Relaxed structures: P6/mmm VB2(10-12) on I-42d AgAlTe2(110)

6 cells of VB2(10-12) on 2 of AgAlTe2(110), with [1-210] along [1-10]; the film is strained by +0.5% and +0.1% in the plane and +0.1% along its normal. The learned potential PET-MAD placed the film on the substrate, for up to three pairs of terminations. DFT then relaxed up to 6 Å on each side of the interface, with the rest of the substrate held and the rest of the film rigid, and the same atoms of each slab alone.

The interface (18 Ag, 18 Al, 96 B, 36 Te and 48 V atoms), relaxed in r2SCAN+rVV10:
216
Lattice="5.355 7.1874 0 -9.6467 7.1874 0 0 0 43.2" pbc="T T F"
Te 0.201 2.845 6.67
Te -1.945 10.032 6.67
Te -4.881 6.291 7.317
Te 2.62 6.29 7.317
Ag -0.341 0.499 7.939
Al 2.142 3.804 7.932
Ag -2.487 7.686 7.939
Al -0.003 10.992 7.932
Ag -0.656 3.458 9.22
Ag -2.802 10.646 9.22
Te -3.523 2.705 9.408
Te -5.669 9.892 9.408
Al -5.912 7.269 9.496
Al 1.588 7.269 9.496
Te -8.35 6.293 9.643
Te -0.849 6.293 9.643
Te -4.636 6.362 11.631
Te 2.865 6.362 11.631
Al 0 0 11.722
Ag -4.823 3.594 11.722
Ag 2.677 3.594 11.722
Al -2.146 7.187 11.722
Te 0.079 2.622 11.813
Te -2.067 9.81 11.813
Te -0.994 6.216 13.872
Te -3.14 13.403 13.872
Al -1.073 3.594 13.963
Ag -5.896 7.187 13.963
Ag 1.605 7.187 13.963
Al -3.219 10.781 13.963
Te -3.563 2.768 14.054
Te -5.709 9.956 14.054
Te 0.187 2.768 16.113
Te -1.959 9.956 16.113
Ag 0 0 16.204
Al -4.823 3.594 16.204
Al 2.677 3.594 16.204
Ag -2.146 7.187 16.204
Te -4.745 6.216 16.295
Te 2.756 6.216 16.295
Ag -1.073 3.594 18.445
Al -5.896 7.187 18.445
Al 1.605 7.187 18.445
Te -5.818 9.81 18.354
Te 1.683 9.81 18.354
Ag -3.219 10.781 18.445
Te -8.386 6.362 18.535
Te -0.886 6.362 18.535
Te -4.596 6.279 20.518
Te 2.91 6.311 20.535
Te 0.035 2.583 20.743
Ag 2.63 3.543 20.728
Al -2.155 7.223 20.668
Te -2.019 9.839 20.71
Al -4.252 14.338 20.73
Ag 0.637 10.658 20.838
Ag -6.038 7.315 22.607
Ag 1.563 7.545 22.561
Te -0.884 6.263 22.761
Al -3.253 10.747 22.839
Al -1.066 3.666 22.866
Te -3.16 13.393 22.957
Te -5.708 9.989 23.079
Te -3.541 2.945 23.317
Te 0.614 2.845 24.716
Te 2.649 6.033 24.716
Te -4.33 6.599 24.736
Te -1.853 9.552 24.709
Ag -4.272 14.256 25.448
Ag -1.622 6.758 25.48
Al -6.376 10.67 25.61
Al -4.491 3.824 25.674
V 1.236 4.788 26.83
V -3.602 8.405 26.815
V 3.011 7.226 26.948
V -1.786 10.863 26.939
V -0.591 2.365 26.951
V -5.437 6.004 26.953
B -2.333 3.699 27.22
B -0.512 6.09 27.237
B -5.321 9.697 27.187
B -3.586 12.133 27.23
B -7.167 7.337 27.267
B 1.246 8.519 27.264
B -2.629 2.072 27.519
B -0.863 4.468 27.496
B -7.482 5.713 27.499
B 0.934 6.892 27.522
B -5.688 8.088 27.51
B -3.87 10.501 27.48
V -4.364 3.381 28.171
V -2.573 5.772 28.173
V -9.207 6.99 28.182
V -0.793 8.168 28.172
V -7.409 9.384 28.161
V -5.618 11.766 28.173
B -2.626 9.554 28.438
B 0.394 3.55 28.454
B -6.222 4.773 28.546
B 2.184 5.949 28.462
B -4.421 7.153 28.453
B -1.397 1.162 28.551
B 0.116 1.906 28.941
B 1.892 4.305 28.902
B -4.703 5.504 28.935
B 3.682 6.689 28.942
B -2.924 7.901 28.884
B -1.13 10.29 28.926
V -1.713 3.26 29.406
V 0.093 5.641 29.401
V -6.523 6.858 29.434
V 1.868 8.053 29.425
V -4.732 9.255 29.362
V -2.951 11.646 29.419
B -3.512 4.612 29.826
B -1.729 7.004 29.798
B -8.33 8.205 29.821
B 0.054 9.399 29.827
B -6.554 10.603 29.807
B -4.764 12.99 29.823
B -2.018 5.363 30.245
B -0.238 7.75 30.245
B -6.838 8.961 30.242
B -5.062 11.347 30.241
B -3.801 2.962 30.26
B -8.625 6.557 30.26
V -0.79 0.718 30.697
V 0.993 3.122 30.686
V -5.612 4.313 30.692
V 2.77 5.508 30.689
V -3.829 6.719 30.678
V -2.054 9.103 30.676
B -2.605 2.071 31.127
B -0.819 4.464 31.111
B -7.428 5.664 31.124
B 0.965 6.858 31.114
B -5.637 8.066 31.111
B -3.858 10.453 31.109
B -1.116 2.826 31.55
B 0.668 5.218 31.544
B -5.937 6.423 31.549
B -4.152 8.814 31.538
B -2.372 11.207 31.546
B 2.452 7.614 31.55
V -2.923 4.171 31.983
V -1.138 6.567 31.983
V -7.746 7.765 31.983
V 0.647 8.963 31.983
V -5.961 10.16 31.983
V -4.176 12.556 31.983
B 0.08 1.934 32.413
B 1.865 4.329 32.413
B -4.744 5.527 32.413
B 3.65 6.725 32.413
B -2.959 7.923 32.413
B -1.174 10.319 32.413
B -0.212 0.288 32.839
B 1.573 2.684 32.839
B -5.036 3.882 32.839
B 3.358 5.08 32.839
B -3.251 6.278 32.839
B -1.466 8.674 32.839
V -2.012 1.629 33.272
V -0.227 4.025 33.272
V -6.835 5.223 33.272
V 1.558 6.42 33.272
V -5.05 7.618 33.272
V -3.265 10.014 33.272
B -3.827 2.981 33.691
B -2.042 5.377 33.691
B -8.65 6.575 33.691
B -0.257 7.773 33.691
B -6.866 8.971 33.691
B -5.08 11.367 33.691
B -2.317 3.719 34.127
B -0.532 6.115 34.127
B -7.141 7.313 34.127
B 1.253 8.511 34.127
B -5.355 9.709 34.127
B -3.571 12.104 34.127
V 0.665 1.498 34.527
V 2.45 3.894 34.527
V -4.158 5.091 34.527
V 4.235 6.289 34.527
V -2.373 7.487 34.527
V -0.588 9.883 34.527
B -1.138 2.839 35.13
B 0.647 5.235 35.13
B -5.961 6.433 35.13
B 2.432 7.631 35.13
B -4.176 8.829 35.13
B -2.391 11.224 35.13
B -1.443 1.203 35.594
B 0.342 3.598 35.594
B -6.267 4.796 35.594
B 2.127 5.994 35.594
B -4.482 7.192 35.594
B -2.697 9.588 35.594
V -3.318 2.6 35.76
V -1.533 4.996 35.76
V -8.142 6.194 35.76
V 0.252 7.392 35.76
V -6.357 8.589 35.76
V -4.572 10.985 35.76
B -0.195 0.273 36.336
B 1.59 2.669 36.336
B -5.018 3.867 36.336
B 3.375 5.065 36.336
B -3.233 6.263 36.336
B -1.448 8.658 36.336
B -3.468 4.575 36.56
B -1.683 6.971 36.56
B -8.291 8.169 36.56
B 0.102 9.367 36.56
B -6.506 10.564 36.56
B -4.721 12.96 36.56

The strained slab of P6/mmm VB2(10-12) alone (96 B and 48 V atoms), relaxed in r2SCAN+rVV10:
144
Lattice="5.355 7.1874 0 -9.6467 7.1874 0 0 0 23.04" pbc="T T F"
V -0.581 2.424 6.722
V 1.204 4.82 6.722
V -5.404 6.018 6.722
V 2.989 7.216 6.722
V -3.619 8.414 6.722
V -1.834 10.81 6.722
B -2.367 3.755 7.01
B -0.582 6.151 7.01
B -7.19 7.349 7.01
B 1.203 8.547 7.01
B -5.405 9.745 7.01
B -3.62 12.14 7.01
B -2.683 2.128 7.147
B -0.898 4.524 7.147
B -7.506 5.722 7.147
B 0.887 6.92 7.147
B -5.721 8.117 7.147
B -3.936 10.513 7.147
V -4.4 3.407 7.909
V -2.615 5.803 7.909
V -9.224 7.001 7.909
V -0.83 8.199 7.909
V -7.439 9.397 7.909
V -5.653 11.793 7.909
B -1.418 1.185 8.229
B 0.367 3.581 8.229
B -6.241 4.779 8.229
B 2.152 5.977 8.229
B -4.456 7.175 8.229
B -2.671 9.57 8.229
B 0.093 1.923 8.697
B 1.878 4.318 8.697
B -4.73 5.516 8.697
B 3.663 6.714 8.697
B -2.945 7.912 8.697
B -1.16 10.308 8.697
V -1.711 3.266 9.184
V 0.074 5.662 9.184
V -6.534 6.86 9.184
V 1.859 8.058 9.184
V -4.749 9.256 9.184
V -2.964 11.652 9.184
B -3.526 4.619 9.566
B -1.741 7.015 9.566
B -8.35 8.213 9.566
B 0.044 9.411 9.566
B -6.564 10.608 9.566
B -4.779 13.004 9.566
B -3.816 2.972 9.995
B -2.031 5.368 9.995
B -8.639 6.566 9.995
B -0.246 7.763 9.995
B -6.854 8.961 9.995
B -5.069 11.357 9.995
V -0.813 0.734 10.436
V 0.972 3.13 10.436
V -5.636 4.328 10.436
V 2.757 5.526 10.436
V -3.851 6.724 10.436
V -2.066 9.12 10.436
B -2.622 2.083 10.871
B -0.837 4.478 10.871
B -7.445 5.676 10.871
B 0.948 6.874 10.871
B -5.66 8.072 10.871
B -3.875 10.468 10.871
B -1.135 2.838 11.305
B 0.649 5.233 11.305
B -5.959 6.431 11.305
B 2.435 7.629 11.305
B -4.174 8.827 11.305
B -2.389 11.223 11.305
V -2.942 4.184 11.739
V -1.157 6.58 11.739
V -7.765 7.778 11.739
V 0.628 8.975 11.739
V -5.98 10.173 11.739
V -4.195 12.569 11.739
B 0.06 1.946 12.169
B 1.845 4.342 12.169
B -4.763 5.54 12.169
B 3.631 6.738 12.169
B -2.978 7.936 12.169
B -1.193 10.332 12.169
B -0.232 0.301 12.595
B 1.553 2.697 12.595
B -5.055 3.895 12.595
B 3.338 5.093 12.595
B -3.27 6.291 12.595
B -1.485 8.687 12.595
V -2.031 1.642 13.028
V -0.246 4.038 13.028
V -6.854 5.236 13.028
V 1.539 6.433 13.028
V -5.069 7.631 13.028
V -3.284 10.027 13.028
B -3.846 2.994 13.447
B -2.061 5.39 13.447
B -8.67 6.588 13.447
B -0.276 7.786 13.447
B -6.885 8.984 13.447
B -5.1 11.379 13.447
B -2.336 3.732 13.883
B -0.551 6.128 13.883
B -7.16 7.326 13.883
B 1.234 8.524 13.883
B -5.375 9.722 13.883
B -3.59 12.117 13.883
V 0.646 1.511 14.283
V 2.431 3.906 14.283
V -4.177 5.104 14.283
V 4.216 6.302 14.283
V -2.392 7.5 14.283
V -0.607 9.896 14.283
B -1.157 2.852 14.886
B 0.628 5.248 14.886
B -5.981 6.446 14.886
B 2.413 7.644 14.886
B -4.196 8.841 14.886
B -2.411 11.237 14.886
B -1.463 1.215 15.35
B 0.322 3.611 15.35
B -6.286 4.809 15.35
B 2.107 6.007 15.35
B -4.501 7.205 15.35
B -2.716 9.601 15.35
V -3.337 2.613 15.516
V -1.552 5.009 15.516
V -8.161 6.207 15.516
V 0.233 7.404 15.516
V -6.376 8.602 15.516
V -4.591 10.998 15.516
B -0.214 0.286 16.092
B 1.571 2.682 16.092
B -5.037 3.88 16.092
B 3.356 5.078 16.092
B -3.252 6.276 16.092
B -1.467 8.671 16.092
B -3.487 4.588 16.317
B -1.702 6.984 16.317
B -8.31 8.182 16.317
B 0.083 9.38 16.317
B -6.526 10.577 16.317
B -4.74 12.973 16.317

The interface (18 Ag, 18 Al, 96 B, 36 Te and 48 V atoms), relaxed in r2SCAN+rVV10:
216
Lattice="5.355 7.1874 0 -9.6467 7.1874 0 0 0 43.2" pbc="T T F"
Te 0.201 2.845 6.826
Te -1.945 10.032 6.826
Te -4.881 6.291 7.473
Te 2.62 6.29 7.473
Ag -0.341 0.499 8.095
Al 2.142 3.804 8.088
Ag -2.487 7.686 8.095
Al -0.003 10.992 8.088
Ag -0.656 3.458 9.376
Ag -2.802 10.646 9.376
Te -3.523 2.705 9.564
Te -5.669 9.892 9.564
Al -5.912 7.269 9.652
Al 1.588 7.269 9.652
Te -8.35 6.293 9.799
Te -0.849 6.293 9.799
Te -4.636 6.362 11.787
Te 2.865 6.362 11.787
Al 0 0 11.878
Ag -4.823 3.594 11.878
Ag 2.677 3.594 11.878
Al -2.146 7.187 11.878
Te 0.079 2.622 11.969
Te -2.067 9.81 11.969
Te -0.994 6.216 14.028
Te -3.14 13.403 14.028
Al -1.073 3.594 14.119
Ag -5.896 7.187 14.119
Ag 1.605 7.187 14.119
Al -3.219 10.781 14.119
Te -3.563 2.768 14.21
Te -5.709 9.956 14.21
Te 0.187 2.768 16.269
Te -1.959 9.956 16.269
Ag 0 0 16.36
Al -4.823 3.594 16.36
Al 2.677 3.594 16.36
Ag -2.146 7.187 16.36
Te -4.745 6.216 16.451
Te 2.756 6.216 16.451
Te -5.818 9.81 18.509
Te 1.683 9.81 18.509
Ag -1.073 3.594 18.6
Al -5.896 7.187 18.6
Al 1.605 7.187 18.6
Ag -3.219 10.781 18.6
Te -8.386 6.362 18.691
Te -0.886 6.362 18.691
Te 2.91 6.257 20.666
Te -4.636 6.359 20.733
Al -2.15 7.192 20.831
Al 5.346 7.183 20.823
Te 0.074 2.607 20.88
Ag -4.779 3.579 20.896
Te -2.05 9.811 20.95
Ag -6.957 10.656 20.895
Ag 1.633 7.423 22.759
Te -0.874 6.249 22.922
Ag -5.982 7.378 22.942
Al -1.064 3.61 23.011
Al -3.382 10.777 22.992
Te -3.145 13.384 22.957
Te -3.542 2.877 23.284
Te -5.835 10.098 23.35
Te 0.349 2.446 24.927
Te -4.401 6.255 24.952
Te 2.566 6.36 25.213
Te -1.979 10.123 25.182
Ag -1.761 7.26 25.408
Ag -4.331 13.986 25.418
Al -3.853 3.89 25.863
Al -6.871 10.013 25.947
B 1.326 7.509 26.652
B -3.454 11.089 26.676
B -2.221 2.707 26.8
B -0.45 5.11 26.794
B -7.042 6.316 26.786
B -5.256 8.702 26.799
B -1.958 4.354 27.03
B -0.174 6.736 27.016
B -6.764 7.984 27.017
B 1.64 9.163 27.013
B -4.961 10.341 27.024
B -3.168 12.763 27
V -0.227 3.088 27.573
V 1.582 5.462 27.624
V -5.055 6.679 27.58
V 3.37 7.839 27.615
V -3.226 9.054 27.618
V -1.466 11.457 27.628
B 0.404 10.077 27.83
B -6.195 11.263 27.843
B -4.417 13.674 27.845
B -3.164 5.268 27.893
B -1.4 7.665 27.859
B -7.982 8.869 27.871
B 0.171 0.934 28.306
B 1.962 3.32 28.308
B -4.649 4.519 28.313
B 3.753 5.707 28.32
B -2.877 6.908 28.32
B -1.071 9.307 28.309
V 0.704 7.958 28.802
V -4.097 11.583 28.825
V -2.841 3.155 28.894
V -1.069 5.568 28.879
V -7.675 6.769 28.875
V -5.861 9.165 28.896
B -1.028 1.824 29.235
B 0.747 4.211 29.235
B -5.855 5.422 29.235
B 2.54 6.607 29.232
B -4.073 7.807 29.24
B -2.278 10.207 29.235
B -0.753 3.474 29.694
B 1.032 5.869 29.685
B -5.576 7.072 29.694
B 2.817 8.26 29.679
B -3.782 9.47 29.686
B -2.003 11.863 29.69
V 1.061 2.13 30.135
V 2.847 4.519 30.135
V -3.765 5.716 30.142
V 4.633 6.911 30.129
V -1.971 8.115 30.13
V -0.19 10.51 30.135
B -0.167 6.769 30.549
B -1.951 4.367 30.572
B -6.773 7.965 30.569
B 1.614 9.154 30.552
B -4.983 10.365 30.557
B -3.208 12.756 30.553
B -3.448 3.616 30.99
B -1.661 6.016 30.987
B -8.269 7.215 30.985
B 0.122 8.413 30.982
B -6.482 9.613 30.989
B -4.7 12.008 30.983
V -1.637 2.27 31.418
V 0.153 4.668 31.413
V -6.461 5.865 31.415
V 1.935 7.064 31.4
V -4.674 8.264 31.421
V -2.888 10.656 31.402
B 0.176 0.922 31.855
B 1.961 3.318 31.855
B -4.647 4.516 31.855
B 3.746 5.714 31.855
B -2.862 6.912 31.855
B -1.077 9.307 31.855
B 0.477 2.56 32.284
B 2.262 4.956 32.284
B -4.346 6.154 32.284
B 4.047 7.352 32.284
B -2.561 8.55 32.284
B -0.776 10.945 32.284
V -2.538 4.807 32.722
V -0.753 7.203 32.722
V -7.362 8.401 32.722
V 1.032 9.599 32.722
V -5.577 10.797 32.722
V -3.792 13.193 32.722
B -0.716 3.449 33.153
B 1.069 5.845 33.153
B -5.54 7.043 33.153
B 2.854 8.241 33.153
B -3.755 9.439 33.153
B -1.97 11.835 33.153
B -2.211 2.7 33.579
B -0.426 5.096 33.579
B -7.034 6.294 33.579
B 1.359 7.492 33.579
B -5.249 8.69 33.579
B -3.464 11.086 33.579
V -0.406 1.355 33.965
V 1.379 3.751 33.965
V -5.229 4.949 33.965
V 3.164 6.147 33.965
V -3.444 7.345 33.965
V -1.659 9.741 33.965
B -3.407 3.591 34.472
B -1.622 5.987 34.472
B -8.23 7.185 34.472
B 0.163 8.383 34.472
B -6.445 9.581 34.472
B -4.66 11.976 34.472
B -3.127 5.246 34.92
B -1.342 7.642 34.92
B -7.95 8.84 34.92
B 0.443 10.037 34.92
B -6.165 11.235 34.92
B -4.38 13.631 34.92
V -1.282 3.87 35.238
V 0.503 6.266 35.238
V -6.105 7.464 35.238
V 2.288 8.661 35.238
V -4.32 9.859 35.238
V -2.535 12.255 35.238
B 0.452 2.578 35.971
B 2.237 4.974 35.971
B -4.371 6.172 35.971
B 4.022 7.37 35.971
B -2.586 8.568 35.971
B -0.801 10.963 35.971
B -1.027 1.818 36.15
B 0.758 4.214 36.15
B -5.85 5.412 36.15
B 2.543 6.61 36.15
B -4.065 7.808 36.15
B -2.28 10.203 36.15
V -4.06 4.079 36.433
V -2.275 6.474 36.433
V -8.883 7.672 36.433
V -0.49 8.87 36.433
V -7.098 10.068 36.433
V -5.313 12.464 36.433

The strained slab of P6/mmm VB2(10-12) alone (96 B and 48 V atoms), relaxed in r2SCAN+rVV10:
144
Lattice="5.355 7.1874 0 -9.6467 7.1874 0 0 0 23.04" pbc="T T F"
B -2.16 2.67 6.727
B -0.376 5.066 6.727
B -6.984 6.264 6.727
B 1.409 7.462 6.727
B -5.199 8.66 6.727
B -3.414 11.056 6.727
B -1.893 4.334 6.957
B -0.108 6.729 6.957
B -6.716 7.927 6.957
B 1.677 9.125 6.957
B -4.931 10.323 6.957
B -3.146 12.719 6.957
V -0.196 3.07 7.506
V 1.589 5.466 7.506
V -5.02 6.663 7.506
V 3.374 7.861 7.506
V -3.235 9.059 7.506
V -1.45 11.455 7.506
B -3.144 5.266 7.719
B -1.359 7.662 7.719
B -7.968 8.86 7.719
B 0.426 10.058 7.719
B -6.183 11.256 7.719
B -4.398 13.652 7.719
B 0.19 0.919 8.156
B 1.975 3.315 8.156
B -4.633 4.513 8.156
B 3.76 5.711 8.156
B -2.848 6.909 8.156
B -1.063 9.304 8.156
V -2.847 3.182 8.741
V -1.062 5.578 8.741
V -7.67 6.776 8.741
V 0.723 7.973 8.741
V -5.885 9.171 8.741
V -4.1 11.567 8.741
B -1.002 1.807 9.13
B 0.783 4.203 9.13
B -5.825 5.401 9.13
B 2.568 6.599 9.13
B -4.041 7.797 9.13
B -2.256 10.193 9.13
B -0.731 3.468 9.57
B 1.054 5.864 9.57
B -5.554 7.062 9.57
B 2.839 8.26 9.57
B -3.769 9.458 9.57
B -1.984 11.854 9.57
V 1.089 2.112 10.013
V 2.874 4.508 10.013
V -3.734 5.706 10.013
V 4.659 6.904 10.013
V -1.949 8.102 10.013
V -0.164 10.498 10.013
B -1.931 4.362 10.441
B -0.146 6.758 10.441
B -6.754 7.956 10.441
B 1.639 9.154 10.441
B -4.969 10.352 10.441
B -3.184 12.747 10.441
B -3.428 3.615 10.869
B -1.643 6.01 10.869
B -8.251 7.208 10.869
B 0.142 8.406 10.869
B -6.466 9.604 10.869
B -4.681 12 10.869
V -1.616 2.264 11.296
V 0.169 4.66 11.296
V -6.439 5.858 11.296
V 1.954 7.056 11.296
V -4.654 8.254 11.296
V -2.869 10.65 11.296
B 0.195 0.915 11.735
B 1.98 3.311 11.735
B -4.628 4.509 11.735
B 3.765 5.707 11.735
B -2.843 6.905 11.735
B -1.058 9.301 11.735
B 0.496 2.554 12.164
B 2.281 4.949 12.164
B -4.327 6.147 12.164
B 4.066 7.345 12.164
B -2.542 8.543 12.164
B -0.757 10.939 12.164
V -2.519 4.801 12.602
V -0.734 7.197 12.602
V -7.343 8.394 12.602
V 1.051 9.592 12.602
V -5.558 10.79 12.602
V -3.773 13.186 12.602
B -0.697 3.443 13.033
B 1.088 5.838 13.033
B -5.52 7.036 13.033
B 2.873 8.234 13.033
B -3.735 9.432 13.033
B -1.95 11.828 13.033
B -2.192 2.694 13.46
B -0.407 5.09 13.46
B -7.015 6.288 13.46
B 1.378 7.485 13.46
B -5.23 8.683 13.46
B -3.445 11.079 13.46
V -0.387 1.349 13.845
V 1.398 3.745 13.845
V -5.21 4.943 13.845
V 3.183 6.14 13.845
V -3.425 7.338 13.845
V -1.64 9.734 13.845
B -3.388 3.584 14.353
B -1.603 5.98 14.353
B -8.211 7.178 14.353
B 0.182 8.376 14.353
B -6.426 9.574 14.353
B -4.641 11.97 14.353
B -3.108 5.239 14.8
B -1.323 7.635 14.8
B -7.931 8.833 14.8
B 0.462 10.031 14.8
B -6.146 11.229 14.8
B -4.361 13.624 14.8
V -1.263 3.863 15.118
V 0.522 6.259 15.118
V -6.086 7.457 15.118
V 2.307 8.655 15.118
V -4.301 9.853 15.118
V -2.516 12.249 15.118
B 0.471 2.572 15.851
B 2.256 4.967 15.851
B -4.352 6.165 15.851
B 4.042 7.363 15.851
B -2.567 8.561 15.851
B -0.782 10.957 15.851
B -1.008 1.811 16.031
B 0.777 4.207 16.031
B -5.831 5.405 16.031
B 2.562 6.603 16.031
B -4.046 7.801 16.031
B -2.261 10.197 16.031
V -4.041 4.072 16.314
V -2.256 6.468 16.314
V -8.864 7.666 16.314
V -0.471 8.864 16.314
V -7.079 10.062 16.314
V -5.294 12.457 16.314
